Relaxed structures from a DFT study of an adlayer of atomic I on Ir(111)

They can include metastable forms and reference structures, such as a clean host or a free molecule. Learned potentials proposed many of the starting structures, and made any amorphous part.

A slab (I3Ir96), relaxed in rev-vdW-DF2 with the first 64 atoms held:
99
Lattice="10.9144 0 0 -5.4572 9.4522 0 0 0 27.5" pbc="T T F"
Ir 1.364 0.788 6
Ir 4.093 0.788 6
Ir 6.822 0.788 6
Ir 9.55 0.788 6
Ir 0 3.151 6
Ir 2.729 3.151 6
Ir 5.457 3.151 6
Ir 8.186 3.151 6
Ir -1.364 5.514 6
Ir 1.364 5.514 6
Ir 4.093 5.514 6
Ir 6.822 5.514 6
Ir -2.729 7.877 6
Ir 0 7.877 6
Ir 2.729 7.877 6
Ir 5.457 7.877 6
Ir 0 0 8.228
Ir 2.729 0 8.228
Ir 5.457 0 8.228
Ir 8.186 0 8.228
Ir -1.364 2.363 8.228
Ir 1.364 2.363 8.228
Ir 4.093 2.363 8.228
Ir 6.822 2.363 8.228
Ir -2.729 4.726 8.228
Ir 0 4.726 8.228
Ir 2.729 4.726 8.228
Ir 5.457 4.726 8.228
Ir -4.093 7.089 8.228
Ir -1.364 7.089 8.228
Ir 1.364 7.089 8.228
Ir 4.093 7.089 8.228
Ir 0 1.575 10.456
Ir 2.729 1.575 10.456
Ir 5.457 1.575 10.456
Ir 8.186 1.575 10.456
Ir -1.364 3.938 10.456
Ir 1.364 3.938 10.456
Ir 4.093 3.938 10.456
Ir 6.822 3.938 10.456
Ir -2.729 6.301 10.456
Ir 0 6.301 10.456
Ir 2.729 6.301 10.456
Ir 5.457 6.301 10.456
Ir -4.093 8.665 10.456
Ir -1.364 8.665 10.456
Ir 1.364 8.665 10.456
Ir 4.093 8.665 10.456
Ir 1.364 0.788 12.684
Ir 4.093 0.788 12.684
Ir 6.822 0.788 12.684
Ir 9.55 0.788 12.684
Ir 0 3.151 12.684
Ir 2.729 3.151 12.684
Ir 5.457 3.151 12.684
Ir 8.186 3.151 12.684
Ir -1.364 5.514 12.684
Ir 1.364 5.514 12.684
Ir 4.093 5.514 12.684
Ir 6.822 5.514 12.684
Ir -2.729 7.877 12.684
Ir 0 7.877 12.684
Ir 2.729 7.877 12.684
Ir 5.457 7.877 12.684
Ir 2.735 0.014 14.915
Ir -1.368 2.371 14.93
Ir 1.369 2.359 14.894
Ir 4.099 2.359 14.898
Ir 6.835 2.357 14.904
Ir -2.719 4.727 14.897
Ir 0.016 4.717 14.925
Ir 2.735 4.724 14.894
Ir 5.448 4.714 14.915
Ir -4.071 7.076 14.911
Ir -1.36 7.08 14.897
Ir 1.356 7.088 14.93
Ir 4.097 7.1 14.9
Ir 0.012 9.443 14.904
Ir 2.733 9.45 14.887
Ir 5.45 9.444 14.9
Ir 2.738 1.514 17.106
Ir 0.017 1.552 17.062
Ir 5.473 1.566 17.065
Ir 8.186 1.596 17.12
Ir -1.358 3.891 17.104
Ir 1.36 3.941 17.091
Ir 6.816 3.93 17.073
Ir 4.151 3.961 17.105
Ir -2.77 6.325 17.108
Ir 0.044 6.32 17.104
Ir 2.757 6.299 17.062
Ir 5.468 6.295 17.076
Ir 4.139 8.638 17.124
Ir -4.082 8.659 17.076
Ir -1.36 8.673 17.073
Ir 1.347 8.654 17.12
I 2.74 3.144 19.312
I -1.37 5.517 19.315
I 2.743 9.444 19.341

A slab (I4Ir96), relaxed in rev-vdW-DF2 with the first 64 atoms held:
100
Lattice="10.9144 0 0 -5.4572 9.4522 0 0 0 27.5" pbc="T T F"
Ir 1.364 0.788 6
Ir 4.093 0.788 6
Ir 6.822 0.788 6
Ir 9.55 0.788 6
Ir 0 3.151 6
Ir 2.729 3.151 6
Ir 5.457 3.151 6
Ir 8.186 3.151 6
Ir -1.364 5.514 6
Ir 1.364 5.514 6
Ir 4.093 5.514 6
Ir 6.822 5.514 6
Ir -2.729 7.877 6
Ir 0 7.877 6
Ir 2.729 7.877 6
Ir 5.457 7.877 6
Ir 0 0 8.228
Ir 2.729 0 8.228
Ir 5.457 0 8.228
Ir 8.186 0 8.228
Ir -1.364 2.363 8.228
Ir 1.364 2.363 8.228
Ir 4.093 2.363 8.228
Ir 6.822 2.363 8.228
Ir -2.729 4.726 8.228
Ir 0 4.726 8.228
Ir 2.729 4.726 8.228
Ir 5.457 4.726 8.228
Ir -4.093 7.089 8.228
Ir -1.364 7.089 8.228
Ir 1.364 7.089 8.228
Ir 4.093 7.089 8.228
Ir 0 1.575 10.456
Ir 2.729 1.575 10.456
Ir 5.457 1.575 10.456
Ir 8.186 1.575 10.456
Ir -1.364 3.938 10.456
Ir 1.364 3.938 10.456
Ir 4.093 3.938 10.456
Ir 6.822 3.938 10.456
Ir -2.729 6.301 10.456
Ir 0 6.301 10.456
Ir 2.729 6.301 10.456
Ir 5.457 6.301 10.456
Ir -4.093 8.665 10.456
Ir -1.364 8.665 10.456
Ir 1.364 8.665 10.456
Ir 4.093 8.665 10.456
Ir 1.364 0.788 12.684
Ir 4.093 0.788 12.684
Ir 6.822 0.788 12.684
Ir 9.55 0.788 12.684
Ir 0 3.151 12.684
Ir 2.729 3.151 12.684
Ir 5.457 3.151 12.684
Ir 8.186 3.151 12.684
Ir -1.364 5.514 12.684
Ir 1.364 5.514 12.684
Ir 4.093 5.514 12.684
Ir 6.822 5.514 12.684
Ir -2.729 7.877 12.684
Ir 0 7.877 12.684
Ir 2.729 7.877 12.684
Ir 5.457 7.877 12.684
Ir -1.362 2.362 14.889
Ir 1.37 2.359 14.894
Ir 4.095 2.362 14.889
Ir 6.827 2.359 14.894
Ir -2.722 4.723 14.894
Ir 2.735 4.723 14.894
Ir -4.091 7.088 14.889
Ir -1.359 7.085 14.894
Ir 1.366 7.088 14.889
Ir 4.099 7.085 14.894
Ir -5.45 9.449 14.894
Ir 0.006 9.45 14.894
Ir 0.009 4.721 14.961
Ir 5.467 4.721 14.961
Ir -2.719 9.447 14.962
Ir 2.738 9.447 14.961
Ir 2.74 1.54 17.104
Ir 8.197 1.54 17.104
Ir 0.009 1.57 17.059
Ir 5.466 1.57 17.059
Ir -1.328 3.946 17.103
Ir 1.351 3.946 17.109
Ir 4.129 3.946 17.104
Ir 6.808 3.946 17.109
Ir -2.72 6.296 17.059
Ir 0.011 6.266 17.103
Ir 2.737 6.297 17.059
Ir 5.469 6.266 17.103
Ir -4.056 8.672 17.104
Ir -1.378 8.672 17.109
Ir 1.4 8.672 17.103
Ir 4.079 8.672 17.109
I 2.739 3.146 19.349
I 8.196 3.145 19.349
I 0.009 7.871 19.349
I 5.467 7.871 19.349

A slab (I4Ir96), relaxed in rev-vdW-DF2 with the first 64 atoms held:
100
Lattice="10.9144 0 0 -5.4572 9.4522 0 0 0 27.5" pbc="T T F"
Ir 1.364 0.788 6
Ir 4.093 0.788 6
Ir 6.822 0.788 6
Ir 9.55 0.788 6
Ir 0 3.151 6
Ir 2.729 3.151 6
Ir 5.457 3.151 6
Ir 8.186 3.151 6
Ir -1.364 5.514 6
Ir 1.364 5.514 6
Ir 4.093 5.514 6
Ir 6.822 5.514 6
Ir -2.729 7.877 6
Ir 0 7.877 6
Ir 2.729 7.877 6
Ir 5.457 7.877 6
Ir 0 0 8.228
Ir 2.729 0 8.228
Ir 5.457 0 8.228
Ir 8.186 0 8.228
Ir -1.364 2.363 8.228
Ir 1.364 2.363 8.228
Ir 4.093 2.363 8.228
Ir 6.822 2.363 8.228
Ir -2.729 4.726 8.228
Ir 0 4.726 8.228
Ir 2.729 4.726 8.228
Ir 5.457 4.726 8.228
Ir -4.093 7.089 8.228
Ir -1.364 7.089 8.228
Ir 1.364 7.089 8.228
Ir 4.093 7.089 8.228
Ir 0 1.575 10.456
Ir 2.729 1.575 10.456
Ir 5.457 1.575 10.456
Ir 8.186 1.575 10.456
Ir -1.364 3.938 10.456
Ir 1.364 3.938 10.456
Ir 4.093 3.938 10.456
Ir 6.822 3.938 10.456
Ir -2.729 6.301 10.456
Ir 0 6.301 10.456
Ir 2.729 6.301 10.456
Ir 5.457 6.301 10.456
Ir -4.093 8.665 10.456
Ir -1.364 8.665 10.456
Ir 1.364 8.665 10.456
Ir 4.093 8.665 10.456
Ir 1.364 0.788 12.684
Ir 4.093 0.788 12.684
Ir 6.822 0.788 12.684
Ir 9.55 0.788 12.684
Ir 0 3.151 12.684
Ir 2.729 3.151 12.684
Ir 5.457 3.151 12.684
Ir 8.186 3.151 12.684
Ir -1.364 5.514 12.684
Ir 1.364 5.514 12.684
Ir 4.093 5.514 12.684
Ir 6.822 5.514 12.684
Ir -2.729 7.877 12.684
Ir 0 7.877 12.684
Ir 2.729 7.877 12.684
Ir 5.457 7.877 12.684
Ir 4.099 2.343 14.939
Ir 9.556 2.343 14.939
Ir 1.371 2.373 14.917
Ir 6.828 2.373 14.917
Ir -2.727 4.721 14.892
Ir 0.007 4.723 14.89
Ir 2.731 4.721 14.892
Ir 5.465 4.723 14.889
Ir -4.086 7.099 14.917
Ir -1.358 7.069 14.939
Ir 1.371 7.099 14.917
Ir 4.099 7.069 14.939
Ir -5.45 9.449 14.889
Ir -2.726 9.447 14.892
Ir 0.007 9.449 14.889
Ir 2.731 9.447 14.892
Ir -0.025 1.589 17.108
Ir 2.774 1.583 17.107
Ir 5.432 1.589 17.108
Ir 8.231 1.583 17.107
Ir -1.354 3.924 17.066
Ir 1.373 3.914 17.087
Ir 4.104 3.924 17.066
Ir 6.83 3.914 17.087
Ir -2.683 6.309 17.107
Ir -0.025 6.315 17.108
Ir 2.774 6.309 17.107
Ir 5.432 6.315 17.108
Ir -4.084 8.64 17.088
Ir 1.373 8.64 17.087
Ir -1.354 8.65 17.066
Ir 4.103 8.65 17.066
I 1.375 0.755 19.338
I 6.832 0.754 19.338
I 1.374 5.48 19.339
I 6.831 5.481 19.338

A slab (I4Ir96), relaxed in rev-vdW-DF2 with the first 64 atoms held:
100
Lattice="10.9144 0 0 -5.4572 9.4522 0 0 0 27.5" pbc="T T F"
Ir 1.364 0.788 6
Ir 4.093 0.788 6
Ir 6.822 0.788 6
Ir 9.55 0.788 6
Ir 0 3.151 6
Ir 2.729 3.151 6
Ir 5.457 3.151 6
Ir 8.186 3.151 6
Ir -1.364 5.514 6
Ir 1.364 5.514 6
Ir 4.093 5.514 6
Ir 6.822 5.514 6
Ir -2.729 7.877 6
Ir 0 7.877 6
Ir 2.729 7.877 6
Ir 5.457 7.877 6
Ir 0 0 8.228
Ir 2.729 0 8.228
Ir 5.457 0 8.228
Ir 8.186 0 8.228
Ir -1.364 2.363 8.228
Ir 1.364 2.363 8.228
Ir 4.093 2.363 8.228
Ir 6.822 2.363 8.228
Ir -2.729 4.726 8.228
Ir 0 4.726 8.228
Ir 2.729 4.726 8.228
Ir 5.457 4.726 8.228
Ir -4.093 7.089 8.228
Ir -1.364 7.089 8.228
Ir 1.364 7.089 8.228
Ir 4.093 7.089 8.228
Ir 0 1.575 10.456
Ir 2.729 1.575 10.456
Ir 5.457 1.575 10.456
Ir 8.186 1.575 10.456
Ir -1.364 3.938 10.456
Ir 1.364 3.938 10.456
Ir 4.093 3.938 10.456
Ir 6.822 3.938 10.456
Ir -2.729 6.301 10.456
Ir 0 6.301 10.456
Ir 2.729 6.301 10.456
Ir 5.457 6.301 10.456
Ir -4.093 8.665 10.456
Ir -1.364 8.665 10.456
Ir 1.364 8.665 10.456
Ir 4.093 8.665 10.456
Ir 1.364 0.788 12.684
Ir 4.093 0.788 12.684
Ir 6.822 0.788 12.684
Ir 9.55 0.788 12.684
Ir 0 3.151 12.684
Ir 2.729 3.151 12.684
Ir 5.457 3.151 12.684
Ir 8.186 3.151 12.684
Ir -1.364 5.514 12.684
Ir 1.364 5.514 12.684
Ir 4.093 5.514 12.684
Ir 6.822 5.514 12.684
Ir -2.729 7.877 12.684
Ir 0 7.877 12.684
Ir 2.729 7.877 12.684
Ir 5.457 7.877 12.684
Ir 2.731 0.001 14.89
Ir 5.467 -0.001 14.89
Ir 9.557 2.342 14.941
Ir 1.371 2.368 14.908
Ir 6.829 2.374 14.919
Ir 0.011 4.718 14.893
Ir 2.73 4.722 14.886
Ir 5.456 4.718 14.903
Ir 8.187 4.72 14.893
Ir -4.087 7.097 14.915
Ir -1.371 7.078 14.908
Ir 1.383 7.1 14.922
Ir 4.107 7.075 14.93
Ir 2.732 9.448 14.892
Ir -5.453 9.451 14.892
Ir 4.103 2.353 14.951
Ir -0.022 1.591 17.11
Ir 2.773 1.562 17.091
Ir 5.442 1.576 17.109
Ir 8.234 1.583 17.106
Ir -1.334 3.935 17.073
Ir 4.103 3.922 17.106
Ir 6.841 3.914 17.089
Ir 1.345 3.951 17.101
Ir -2.661 6.307 17.104
Ir -0.005 6.302 17.067
Ir 2.736 6.316 17.115
Ir 5.444 6.327 17.094
Ir -4.078 8.638 17.086
Ir -1.346 8.636 17.061
Ir 1.371 8.62 17.102
Ir 4.103 8.652 17.066
I 1.375 0.735 19.337
I 6.829 0.759 19.336
I 6.87 5.496 19.328
I 2.708 4.744 19.366

A slab (I4Ir96), relaxed in rev-vdW-DF2 with the first 64 atoms held:
100
Lattice="10.9144 0 0 -5.4572 9.4522 0 0 0 27.5" pbc="T T F"
Ir 1.364 0.788 6
Ir 4.093 0.788 6
Ir 6.822 0.788 6
Ir 9.55 0.788 6
Ir 0 3.151 6
Ir 2.729 3.151 6
Ir 5.457 3.151 6
Ir 8.186 3.151 6
Ir -1.364 5.514 6
Ir 1.364 5.514 6
Ir 4.093 5.514 6
Ir 6.822 5.514 6
Ir -2.729 7.877 6
Ir 0 7.877 6
Ir 2.729 7.877 6
Ir 5.457 7.877 6
Ir 0 0 8.228
Ir 2.729 0 8.228
Ir 5.457 0 8.228
Ir 8.186 0 8.228
Ir -1.364 2.363 8.228
Ir 1.364 2.363 8.228
Ir 4.093 2.363 8.228
Ir 6.822 2.363 8.228
Ir -2.729 4.726 8.228
Ir 0 4.726 8.228
Ir 2.729 4.726 8.228
Ir 5.457 4.726 8.228
Ir -4.093 7.089 8.228
Ir -1.364 7.089 8.228
Ir 1.364 7.089 8.228
Ir 4.093 7.089 8.228
Ir 0 1.575 10.456
Ir 2.729 1.575 10.456
Ir 5.457 1.575 10.456
Ir 8.186 1.575 10.456
Ir -1.364 3.938 10.456
Ir 1.364 3.938 10.456
Ir 4.093 3.938 10.456
Ir 6.822 3.938 10.456
Ir -2.729 6.301 10.456
Ir 0 6.301 10.456
Ir 2.729 6.301 10.456
Ir 5.457 6.301 10.456
Ir -4.093 8.665 10.456
Ir -1.364 8.665 10.456
Ir 1.364 8.665 10.456
Ir 4.093 8.665 10.456
Ir 1.364 0.788 12.684
Ir 4.093 0.788 12.684
Ir 6.822 0.788 12.684
Ir 9.55 0.788 12.684
Ir 0 3.151 12.684
Ir 2.729 3.151 12.684
Ir 5.457 3.151 12.684
Ir 8.186 3.151 12.684
Ir -1.364 5.514 12.684
Ir 1.364 5.514 12.684
Ir 4.093 5.514 12.684
Ir 6.822 5.514 12.684
Ir -2.729 7.877 12.684
Ir 0 7.877 12.684
Ir 2.729 7.877 12.684
Ir 5.457 7.877 12.684
Ir 5.461 0 14.888
Ir 1.373 2.358 14.892
Ir 4.103 2.356 14.903
Ir 6.821 2.353 14.909
Ir 9.55 2.359 14.888
Ir -2.724 4.723 14.892
Ir 0.007 4.706 14.93
Ir 2.737 4.723 14.893
Ir -4.091 7.087 14.891
Ir -1.362 7.094 14.899
Ir 1.37 7.098 14.891
Ir 4.101 7.084 14.894
Ir -5.452 9.446 14.896
Ir 5.466 4.72 14.964
Ir -2.727 9.449 14.953
Ir 2.743 9.447 14.952
Ir 2.719 1.546 17.092
Ir 8.217 1.546 17.091
Ir 0.011 1.57 17.057
Ir 5.466 1.571 17.09
Ir -1.322 3.959 17.101
Ir 1.343 3.964 17.103
Ir 4.123 3.955 17.106
Ir 6.814 3.952 17.109
Ir -2.698 6.303 17.061
Ir 0.012 6.288 17.063
Ir 2.717 6.303 17.064
Ir 5.471 6.264 17.104
Ir -1.362 8.631 17.117
Ir 1.389 8.63 17.118
Ir -4.055 8.666 17.105
Ir 4.078 8.668 17.109
I 2.701 3.171 19.34
I 8.233 3.165 19.342
I 5.467 7.875 19.342
I 0.003 9.415 19.365

A slab (I5Ir96), relaxed in rev-vdW-DF2 with the first 64 atoms held:
101
Lattice="10.9144 0 0 -5.4572 9.4522 0 0 0 27.5" pbc="T T F"
Ir 1.364 0.788 6
Ir 4.093 0.788 6
Ir 6.822 0.788 6
Ir 9.55 0.788 6
Ir 0 3.151 6
Ir 2.729 3.151 6
Ir 5.457 3.151 6
Ir 8.186 3.151 6
Ir -1.364 5.514 6
Ir 1.364 5.514 6
Ir 4.093 5.514 6
Ir 6.822 5.514 6
Ir -2.729 7.877 6
Ir 0 7.877 6
Ir 2.729 7.877 6
Ir 5.457 7.877 6
Ir 0 0 8.228
Ir 2.729 0 8.228
Ir 5.457 0 8.228
Ir 8.186 0 8.228
Ir -1.364 2.363 8.228
Ir 1.364 2.363 8.228
Ir 4.093 2.363 8.228
Ir 6.822 2.363 8.228
Ir -2.729 4.726 8.228
Ir 0 4.726 8.228
Ir 2.729 4.726 8.228
Ir 5.457 4.726 8.228
Ir -4.093 7.089 8.228
Ir -1.364 7.089 8.228
Ir 1.364 7.089 8.228
Ir 4.093 7.089 8.228
Ir 0 1.575 10.456
Ir 2.729 1.575 10.456
Ir 5.457 1.575 10.456
Ir 8.186 1.575 10.456
Ir -1.364 3.938 10.456
Ir 1.364 3.938 10.456
Ir 4.093 3.938 10.456
Ir 6.822 3.938 10.456
Ir -2.729 6.301 10.456
Ir 0 6.301 10.456
Ir 2.729 6.301 10.456
Ir 5.457 6.301 10.456
Ir -4.093 8.665 10.456
Ir -1.364 8.665 10.456
Ir 1.364 8.665 10.456
Ir 4.093 8.665 10.456
Ir 1.364 0.788 12.684
Ir 4.093 0.788 12.684
Ir 6.822 0.788 12.684
Ir 9.55 0.788 12.684
Ir 0 3.151 12.684
Ir 2.729 3.151 12.684
Ir 5.457 3.151 12.684
Ir 8.186 3.151 12.684
Ir -1.364 5.514 12.684
Ir 1.364 5.514 12.684
Ir 4.093 5.514 12.684
Ir 6.822 5.514 12.684
Ir -2.729 7.877 12.684
Ir 0 7.877 12.684
Ir 2.729 7.877 12.684
Ir 5.457 7.877 12.684
Ir 8.186 0.01 14.91
Ir -1.345 2.354 14.907
Ir 1.371 2.356 14.885
Ir 4.08 2.362 14.931
Ir 6.824 2.363 14.881
Ir -2.725 4.733 14.902
Ir -0.011 4.726 14.92
Ir 2.738 4.729 14.895
Ir 5.474 4.716 14.914
Ir -1.365 7.088 14.885
Ir 1.371 7.078 14.909
Ir 4.099 7.084 14.899
Ir -2.72 9.443 14.908
Ir 0.005 9.437 14.922
Ir 5.449 9.436 14.92
Ir 6.815 7.09 14.955
Ir 0.001 1.586 17.078
Ir 2.771 1.594 17.105
Ir 5.457 1.567 17.063
Ir 8.184 1.562 17.07
Ir -1.308 3.941 17.091
Ir 1.378 3.941 17.066
Ir 4.101 3.901 17.114
Ir 6.821 3.933 17.074
Ir -2.725 6.304 17.101
Ir 0.028 6.273 17.105
Ir 2.709 6.273 17.059
Ir 5.475 6.29 17.123
Ir -4.102 8.63 17.101
Ir -1.335 8.669 17.102
Ir 1.362 8.689 17.105
Ir 4.096 8.659 17.11
I 1.346 0.825 19.337
I 8.229 3.155 19.333
I -1.342 7.099 19.367
I 4.578 5.147 19.465
I 2.671 8.504 19.474

A slab (I5Ir96), relaxed in rev-vdW-DF2 with the first 64 atoms held:
101
Lattice="10.9144 0 0 -5.4572 9.4522 0 0 0 27.5" pbc="T T F"
Ir 1.364 0.788 6
Ir 4.093 0.788 6
Ir 6.822 0.788 6
Ir 9.55 0.788 6
Ir 0 3.151 6
Ir 2.729 3.151 6
Ir 5.457 3.151 6
Ir 8.186 3.151 6
Ir -1.364 5.514 6
Ir 1.364 5.514 6
Ir 4.093 5.514 6
Ir 6.822 5.514 6
Ir -2.729 7.877 6
Ir 0 7.877 6
Ir 2.729 7.877 6
Ir 5.457 7.877 6
Ir 0 0 8.228
Ir 2.729 0 8.228
Ir 5.457 0 8.228
Ir 8.186 0 8.228
Ir -1.364 2.363 8.228
Ir 1.364 2.363 8.228
Ir 4.093 2.363 8.228
Ir 6.822 2.363 8.228
Ir -2.729 4.726 8.228
Ir 0 4.726 8.228
Ir 2.729 4.726 8.228
Ir 5.457 4.726 8.228
Ir -4.093 7.089 8.228
Ir -1.364 7.089 8.228
Ir 1.364 7.089 8.228
Ir 4.093 7.089 8.228
Ir 0 1.575 10.456
Ir 2.729 1.575 10.456
Ir 5.457 1.575 10.456
Ir 8.186 1.575 10.456
Ir -1.364 3.938 10.456
Ir 1.364 3.938 10.456
Ir 4.093 3.938 10.456
Ir 6.822 3.938 10.456
Ir -2.729 6.301 10.456
Ir 0 6.301 10.456
Ir 2.729 6.301 10.456
Ir 5.457 6.301 10.456
Ir -4.093 8.665 10.456
Ir -1.364 8.665 10.456
Ir 1.364 8.665 10.456
Ir 4.093 8.665 10.456
Ir 1.364 0.788 12.684
Ir 4.093 0.788 12.684
Ir 6.822 0.788 12.684
Ir 9.55 0.788 12.684
Ir 0 3.151 12.684
Ir 2.729 3.151 12.684
Ir 5.457 3.151 12.684
Ir 8.186 3.151 12.684
Ir -1.364 5.514 12.684
Ir 1.364 5.514 12.684
Ir 4.093 5.514 12.684
Ir 6.822 5.514 12.684
Ir -2.729 7.877 12.684
Ir 0 7.877 12.684
Ir 2.729 7.877 12.684
Ir 5.457 7.877 12.684
Ir 0.004 0.004 14.902
Ir 5.461 0.002 14.883
Ir -1.355 2.371 14.917
Ir 1.371 2.36 14.884
Ir 4.099 2.355 14.913
Ir 6.816 2.358 14.901
Ir 0.015 4.72 14.902
Ir 2.741 4.712 14.928
Ir 5.459 4.734 14.913
Ir 8.178 4.712 14.913
Ir -4.075 7.079 14.91
Ir -1.357 7.09 14.9
Ir 1.355 7.083 14.918
Ir 4.099 7.088 14.884
Ir -2.73 9.445 14.934
Ir 2.739 9.434 14.919
Ir 5.48 1.546 17.078
Ir -0.011 1.579 17.097
Ir 2.741 1.562 17.094
Ir 8.206 1.569 17.063
Ir -1.375 3.894 17.095
Ir 1.398 3.942 17.101
Ir 6.83 3.918 17.114
Ir 4.105 3.961 17.121
Ir -2.735 6.306 17.079
Ir 0.05 6.293 17.088
Ir 2.732 6.297 17.069
Ir 5.456 6.293 17.071
Ir 1.399 8.64 17.114
Ir -4.058 8.666 17.089
Ir -1.361 8.656 17.1
Ir 4.065 8.685 17.1
I -1.387 5.49 19.329
I 5.449 7.958 19.34
I 1.407 2.376 19.369
I 0.016 9.343 19.37
I 5.473 3.916 19.505

A slab (I5Ir96), relaxed in rev-vdW-DF2 with the first 64 atoms held:
101
Lattice="10.9144 0 0 -5.4572 9.4522 0 0 0 27.5" pbc="T T F"
Ir 1.364 0.788 6
Ir 4.093 0.788 6
Ir 6.822 0.788 6
Ir 9.55 0.788 6
Ir 0 3.151 6
Ir 2.729 3.151 6
Ir 5.457 3.151 6
Ir 8.186 3.151 6
Ir -1.364 5.514 6
Ir 1.364 5.514 6
Ir 4.093 5.514 6
Ir 6.822 5.514 6
Ir -2.729 7.877 6
Ir 0 7.877 6
Ir 2.729 7.877 6
Ir 5.457 7.877 6
Ir 0 0 8.228
Ir 2.729 0 8.228
Ir 5.457 0 8.228
Ir 8.186 0 8.228
Ir -1.364 2.363 8.228
Ir 1.364 2.363 8.228
Ir 4.093 2.363 8.228
Ir 6.822 2.363 8.228
Ir -2.729 4.726 8.228
Ir 0 4.726 8.228
Ir 2.729 4.726 8.228
Ir 5.457 4.726 8.228
Ir -4.093 7.089 8.228
Ir -1.364 7.089 8.228
Ir 1.364 7.089 8.228
Ir 4.093 7.089 8.228
Ir 0 1.575 10.456
Ir 2.729 1.575 10.456
Ir 5.457 1.575 10.456
Ir 8.186 1.575 10.456
Ir -1.364 3.938 10.456
Ir 1.364 3.938 10.456
Ir 4.093 3.938 10.456
Ir 6.822 3.938 10.456
Ir -2.729 6.301 10.456
Ir 0 6.301 10.456
Ir 2.729 6.301 10.456
Ir 5.457 6.301 10.456
Ir -4.093 8.665 10.456
Ir -1.364 8.665 10.456
Ir 1.364 8.665 10.456
Ir 4.093 8.665 10.456
Ir 1.364 0.788 12.684
Ir 4.093 0.788 12.684
Ir 6.822 0.788 12.684
Ir 9.55 0.788 12.684
Ir 0 3.151 12.684
Ir 2.729 3.151 12.684
Ir 5.457 3.151 12.684
Ir 8.186 3.151 12.684
Ir -1.364 5.514 12.684
Ir 1.364 5.514 12.684
Ir 4.093 5.514 12.684
Ir 6.822 5.514 12.684
Ir -2.729 7.877 12.684
Ir 0 7.877 12.684
Ir 2.729 7.877 12.684
Ir 5.457 7.877 12.684
Ir 8.185 0.01 14.908
Ir -1.347 2.356 14.909
Ir 1.37 2.357 14.885
Ir 4.081 2.36 14.925
Ir 6.827 2.364 14.883
Ir -2.724 4.734 14.903
Ir -0.01 4.726 14.92
Ir 2.736 4.724 14.887
Ir 5.475 4.717 14.911
Ir -1.362 7.089 14.884
Ir 1.379 7.074 14.928
Ir 4.095 7.086 14.901
Ir -2.718 9.442 14.905
Ir 0.007 9.433 14.922
Ir 5.45 9.439 14.917
Ir 6.815 7.09 14.951
Ir -0.004 1.589 17.079
Ir 2.772 1.589 17.1
Ir 5.458 1.568 17.062
Ir 8.181 1.567 17.069
Ir -1.316 3.944 17.094
Ir 1.369 3.933 17.063
Ir 4.108 3.879 17.092
Ir 6.817 3.94 17.084
Ir -2.725 6.309 17.1
Ir 0.027 6.274 17.108
Ir 2.711 6.271 17.08
Ir 5.488 6.303 17.107
Ir -4.1 8.634 17.099
Ir -1.334 8.671 17.102
Ir 1.372 8.682 17.118
Ir 4.093 8.663 17.114
I 1.344 0.83 19.336
I 4.132 5.361 19.336
I 8.18 3.333 19.363
I -1.32 7.127 19.367
I 2.683 8.81 19.51

A slab (I5Ir96), relaxed in rev-vdW-DF2 with the first 64 atoms held:
101
Lattice="10.9144 0 0 -5.4572 9.4522 0 0 0 27.5" pbc="T T F"
Ir 1.364 0.788 6
Ir 4.093 0.788 6
Ir 6.822 0.788 6
Ir 9.55 0.788 6
Ir 0 3.151 6
Ir 2.729 3.151 6
Ir 5.457 3.151 6
Ir 8.186 3.151 6
Ir -1.364 5.514 6
Ir 1.364 5.514 6
Ir 4.093 5.514 6
Ir 6.822 5.514 6
Ir -2.729 7.877 6
Ir 0 7.877 6
Ir 2.729 7.877 6
Ir 5.457 7.877 6
Ir 0 0 8.228
Ir 2.729 0 8.228
Ir 5.457 0 8.228
Ir 8.186 0 8.228
Ir -1.364 2.363 8.228
Ir 1.364 2.363 8.228
Ir 4.093 2.363 8.228
Ir 6.822 2.363 8.228
Ir -2.729 4.726 8.228
Ir 0 4.726 8.228
Ir 2.729 4.726 8.228
Ir 5.457 4.726 8.228
Ir -4.093 7.089 8.228
Ir -1.364 7.089 8.228
Ir 1.364 7.089 8.228
Ir 4.093 7.089 8.228
Ir 0 1.575 10.456
Ir 2.729 1.575 10.456
Ir 5.457 1.575 10.456
Ir 8.186 1.575 10.456
Ir -1.364 3.938 10.456
Ir 1.364 3.938 10.456
Ir 4.093 3.938 10.456
Ir 6.822 3.938 10.456
Ir -2.729 6.301 10.456
Ir 0 6.301 10.456
Ir 2.729 6.301 10.456
Ir 5.457 6.301 10.456
Ir -4.093 8.665 10.456
Ir -1.364 8.665 10.456
Ir 1.364 8.665 10.456
Ir 4.093 8.665 10.456
Ir 1.364 0.788 12.684
Ir 4.093 0.788 12.684
Ir 6.822 0.788 12.684
Ir 9.55 0.788 12.684
Ir 0 3.151 12.684
Ir 2.729 3.151 12.684
Ir 5.457 3.151 12.684
Ir 8.186 3.151 12.684
Ir -1.364 5.514 12.684
Ir 1.364 5.514 12.684
Ir 4.093 5.514 12.684
Ir 6.822 5.514 12.684
Ir -2.729 7.877 12.684
Ir 0 7.877 12.684
Ir 2.729 7.877 12.684
Ir 5.457 7.877 12.684
Ir 8.188 0.013 14.913
Ir -1.349 2.356 14.913
Ir 1.37 2.36 14.884
Ir 4.081 2.361 14.923
Ir 6.829 2.373 14.895
Ir -2.728 4.723 14.914
Ir -0.01 4.725 14.924
Ir 2.736 4.737 14.921
Ir 5.464 4.724 14.883
Ir -4.09 7.094 14.937
Ir -1.366 7.083 14.883
Ir 1.363 7.08 14.899
Ir 4.099 7.084 14.9
Ir -2.716 9.447 14.9
Ir 0.011 9.44 14.92
Ir 5.452 9.441 14.912
Ir 0.012 1.579 17.072
Ir 2.778 1.591 17.1
Ir 5.463 1.564 17.062
Ir 8.183 1.577 17.113
Ir -1.329 3.92 17.118
Ir 1.378 3.939 17.068
Ir 4.077 3.919 17.111
Ir 6.803 3.935 17.079
Ir -2.724 6.297 17.094
Ir 0.01 6.269 17.101
Ir 2.716 6.266 17.089
Ir 5.468 6.304 17.098
Ir -4.088 8.633 17.09
Ir -1.333 8.668 17.098
Ir 1.348 8.699 17.091
Ir 4.119 8.667 17.084
I 1.449 0.762 19.338
I 2.732 7.899 19.329
I 5.363 4.77 19.374
I -1.368 7.05 19.372
I 8.846 2.755 19.498
